Relaxed structures: Cmcm NaAlF4(010) on Pna21 CdP2(100)

3 cells of NaAlF4(010) on 2 of CdP2(100), with [001] along [001]; the film is strained by −0.1% and −0.9% in the plane and +0.4% along its normal. The learned potential PET-MAD placed the film on the substrate, for up to three pairs of terminations. DFT then relaxed up to 6 Å on each side of the interface, with the rest of the substrate held and the rest of the film rigid, and the same atoms of each slab alone.

The interface (18 Al, 16 Cd, 72 F, 18 Na and 32 P atoms), relaxed in r2SCAN+rVV10:
156
Lattice="5.1701 0 0 0 10.8047 0 0 0 53.76" pbc="T T F"
P 4.522 2.499 6.918
P 4.522 7.901 6.918
Cd 2.795 0.645 7.203
Cd 2.795 6.047 7.203
P 3.411 3.843 8.21
P 3.411 9.245 8.21
P 0.71 1.497 8.363
P 0.71 6.899 8.363
P 1.788 3.017 9.469
P 1.788 8.42 9.469
Cd 0.014 4.845 9.809
Cd 0.014 10.248 9.809
Cd 2.588 2.16 11.703
Cd 2.588 7.562 11.703
P 4.375 0.318 12.037
P 4.375 5.72 12.037
P 3.357 4.176 13.161
P 3.357 9.579 13.161
P 0.772 1.226 13.286
P 0.772 6.628 13.286
P 1.79 5.085 14.409
P 1.79 10.487 14.409
Cd 0.003 3.242 14.744
Cd 0.003 8.645 14.744
Cd 2.588 0.541 16.662
Cd 2.588 5.944 16.662
P 4.375 2.384 16.997
P 4.375 7.786 16.997
P 3.357 3.927 18.121
P 3.357 9.33 18.121
P 0.772 1.475 18.245
P 0.772 6.878 18.245
P 1.79 3.019 19.369
P 1.79 8.421 19.369
Cd 0.003 4.861 19.704
Cd 0.003 10.264 19.704
Cd 2.566 2.133 21.627
Cd 2.588 7.591 21.621
P 4.366 5.747 21.922
P 4.359 0.302 21.968
P 3.293 4.22 23.031
P 3.309 9.589 23.111
P 0.766 1.196 23.248
P 0.773 6.64 23.185
Cd 0.149 3.411 24.366
P 1.898 5.246 24.397
Cd 0.131 8.72 24.522
P 1.895 10.611 24.462
Na 2.893 2.351 26.63
F 4.335 4.068 26.819
F 4.282 7.971 26.821
Na 2.966 5.985 26.947
F 4.267 0.621 26.963
F 1.605 7.807 27.108
Na 2.814 9.72 27.126
F 1.596 0.778 27.301
F 1.648 4.089 27.285
F 0.083 6.017 28.146
Al 0.233 7.827 28.207
Al 0.199 0.649 28.318
Al 0.206 4.19 28.266
F 0.286 9.625 28.334
F 0.073 2.427 28.53
F 3.909 4.313 29.399
F 3.979 7.836 29.407
F 3.943 0.517 29.474
F 1.395 7.725 29.6
F 1.34 0.603 29.713
F 1.312 4.346 29.693
F 2.794 2.433 30.706
Al 2.754 0.618 30.829
Al 2.755 4.236 30.814
F 2.822 6.035 30.799
Al 2.765 7.816 30.818
F 2.744 9.603 30.763
F 1.53 0.621 32.088
F 4.011 0.621 32.09
F 1.53 4.223 32.088
F 4.011 4.223 32.09
F 1.53 7.824 32.088
F 4.011 7.824 32.09
Na 0.186 2.422 32.453
Na 0.186 6.023 32.453
Na 0.186 9.625 32.453
Na 2.77 0.62 34.059
Na 2.77 4.222 34.059
Na 2.77 7.823 34.059
F 1.426 2.419 34.423
F 4.114 2.422 34.425
F 1.426 6.021 34.423
F 4.114 6.024 34.425
F 1.426 9.622 34.423
F 4.114 9.625 34.425
Al 0.186 2.421 35.69
Al 0.186 6.022 35.69
Al 0.186 9.624 35.69
F 0.185 0.621 35.75
F 0.185 4.222 35.75
F 0.185 7.824 35.75
F 1.48 2.421 36.961
F 4.066 2.42 36.966
F 1.48 6.023 36.961
F 4.066 6.021 36.966
F 1.48 9.624 36.961
F 4.066 9.623 36.966
F 2.77 0.622 38.176
Al 2.771 2.422 38.235
F 2.77 4.223 38.176
Al 2.771 6.023 38.235
F 2.77 7.825 38.176
Al 2.771 9.625 38.235
F 1.53 2.422 39.501
F 4.011 2.422 39.503
F 1.53 6.023 39.501
F 4.011 6.023 39.503
F 1.53 9.625 39.501
F 4.011 9.625 39.503
Na 0.186 0.621 39.866
Na 0.186 4.223 39.866
Na 0.186 7.824 39.866
Na 2.77 2.421 41.472
Na 2.77 6.023 41.472
Na 2.77 9.624 41.472
F 1.426 0.618 41.836
F 4.114 0.621 41.839
F 1.426 4.22 41.836
F 4.114 4.223 41.839
F 1.426 7.822 41.836
F 4.114 7.824 41.839
Al 0.186 0.62 43.101
Al 0.186 4.221 43.101
Al 0.186 7.823 43.101
F 0.182 2.421 43.16
F 0.182 6.022 43.16
F 0.182 9.624 43.16
F 1.483 0.621 44.374
F 4.067 0.617 44.383
F 1.483 4.223 44.374
F 4.067 4.219 44.383
F 1.483 7.824 44.374
F 4.067 7.82 44.383
F 2.771 2.42 45.593
F 2.771 6.022 45.593
F 2.771 9.623 45.593
Al 2.771 0.619 45.682
Al 2.771 4.22 45.682
Al 2.771 7.822 45.682
F 1.505 0.618 46.895
F 4.034 0.619 46.899
Na 0.186 2.42 46.913
F 1.505 4.22 46.895
F 4.034 4.22 46.899
Na 0.186 6.022 46.913
F 1.505 7.822 46.895
F 4.034 7.822 46.899
Na 0.186 9.623 46.913

The slab of Pna21 CdP2(100) alone (16 Cd and 32 P atoms), relaxed in r2SCAN+rVV10:
48
Lattice="5.1701 0 0 0 10.8047 0 0 0 30.72" pbc="T T F"
P 4.522 2.499 6.574
P 4.522 7.901 6.574
Cd 2.795 0.645 6.86
Cd 2.795 6.047 6.86
P 3.411 3.843 7.867
P 3.411 9.245 7.867
P 0.71 1.497 8.019
P 0.71 6.899 8.019
P 1.788 3.017 9.125
P 1.788 8.42 9.125
Cd 0.014 4.845 9.465
Cd 0.014 10.248 9.465
Cd 2.588 2.16 11.359
Cd 2.588 7.562 11.359
P 4.375 0.318 11.694
P 4.375 5.72 11.694
P 3.357 4.176 12.817
P 3.357 9.579 12.817
P 0.772 1.226 12.942
P 0.772 6.628 12.942
P 1.79 5.085 14.065
P 1.79 10.487 14.065
Cd 0.003 3.242 14.4
Cd 0.003 8.645 14.4
Cd 2.588 0.541 16.318
Cd 2.588 5.944 16.318
P 4.375 2.384 16.653
P 4.375 7.786 16.653
P 3.357 3.927 17.777
P 3.357 9.33 17.777
P 0.772 1.475 17.901
P 0.772 6.878 17.901
P 1.79 3.019 19.025
P 1.79 8.421 19.025
Cd 0.003 4.861 19.36
Cd 0.003 10.264 19.36
Cd 2.598 2.156 21.272
Cd 2.598 7.559 21.272
P 4.375 0.314 21.606
P 4.375 5.717 21.606
P 3.292 4.213 22.733
P 3.292 9.615 22.733
P 0.819 1.165 22.863
P 0.819 6.567 22.863
Cd 0.22 3.368 23.89
Cd 0.22 8.771 23.89
P 1.93 5.231 24.17
P 1.93 10.633 24.17

The strained slab of Cmcm NaAlF4(010) alone (18 Al, 72 F and 18 Na atoms), relaxed in r2SCAN+rVV10:
108
Lattice="5.1701 0 0 0 10.8047 0 0 0 33.6" pbc="T T F"
Na 2.769 2.427 6.845
F 1.447 0.624 6.87
F 4.087 0.627 6.867
F 1.444 4.223 6.864
F 4.084 4.229 6.873
Na 2.761 6.028 6.85
F 1.446 7.833 6.867
F 4.084 7.824 6.872
Na 2.771 9.63 6.851
Al 0.181 0.625 8.083
Al 0.183 4.227 8.083
Al 0.182 7.829 8.083
F 0.177 2.427 8.173
F 0.188 6.028 8.174
F 0.174 9.631 8.175
F 1.471 0.624 9.388
F 4.059 0.628 9.389
F 1.478 4.226 9.384
F 4.064 4.231 9.392
F 1.476 7.833 9.386
F 4.062 7.827 9.391
F 2.766 2.428 10.603
F 2.763 6.03 10.604
F 2.768 9.631 10.605
Al 2.767 0.627 10.666
Al 2.767 4.229 10.666
Al 2.767 7.83 10.665
F 1.525 0.627 11.929
F 4.006 0.627 11.931
F 1.525 4.228 11.929
F 4.006 4.228 11.931
F 1.525 7.83 11.929
F 4.006 7.83 11.931
Na 0.181 2.427 12.294
Na 0.181 6.029 12.294
Na 0.181 9.631 12.294
Na 2.765 0.626 13.9
Na 2.765 4.227 13.9
Na 2.765 7.829 13.9
F 1.421 2.425 14.264
F 4.109 2.428 14.267
F 1.421 6.026 14.264
F 4.109 6.029 14.267
F 1.421 9.628 14.264
F 4.109 9.631 14.267
Al 0.181 2.426 15.532
Al 0.181 6.028 15.532
Al 0.181 9.63 15.532
F 0.18 0.626 15.591
F 0.18 4.228 15.591
F 0.18 7.83 15.591
F 1.475 2.427 16.802
F 4.061 2.425 16.807
F 1.475 6.028 16.802
F 4.061 6.027 16.807
F 1.475 9.63 16.802
F 4.061 9.628 16.807
F 2.765 0.627 18.017
F 2.765 4.229 18.017
F 2.765 7.83 18.017
Al 2.766 2.427 18.077
Al 2.766 6.029 18.077
Al 2.766 9.63 18.077
F 1.525 2.427 19.342
F 4.006 2.427 19.345
F 1.525 6.029 19.342
F 4.006 6.029 19.345
F 1.525 9.63 19.342
F 4.006 9.631 19.345
Na 0.181 0.627 19.707
Na 0.181 4.228 19.707
Na 0.181 7.83 19.707
Na 2.765 2.427 21.314
Na 2.765 6.028 21.314
Na 2.765 9.63 21.314
F 1.421 0.624 21.678
F 4.109 0.627 21.68
F 1.421 4.226 21.678
F 4.109 4.228 21.68
F 1.421 7.827 21.678
F 4.109 7.83 21.68
Al 0.181 0.625 22.942
Al 0.181 4.227 22.942
Al 0.181 7.828 22.942
F 0.177 2.426 23.001
F 0.177 6.028 23.001
F 0.177 9.63 23.001
F 1.478 0.627 24.216
F 4.062 0.623 24.224
F 1.478 4.228 24.216
F 4.062 4.224 24.224
F 1.478 7.83 24.216
F 4.062 7.826 24.224
F 2.766 2.425 25.434
F 2.766 6.027 25.434
F 2.766 9.629 25.434
Al 2.767 0.624 25.524
Al 2.767 4.226 25.524
Al 2.767 7.828 25.524
F 1.5 0.624 26.736
F 4.029 0.624 26.74
F 1.5 4.226 26.736
F 4.029 4.226 26.74
F 1.5 7.827 26.736
F 4.029 7.827 26.74
Na 0.181 2.426 26.755
Na 0.181 6.027 26.755
Na 0.181 9.629 26.755
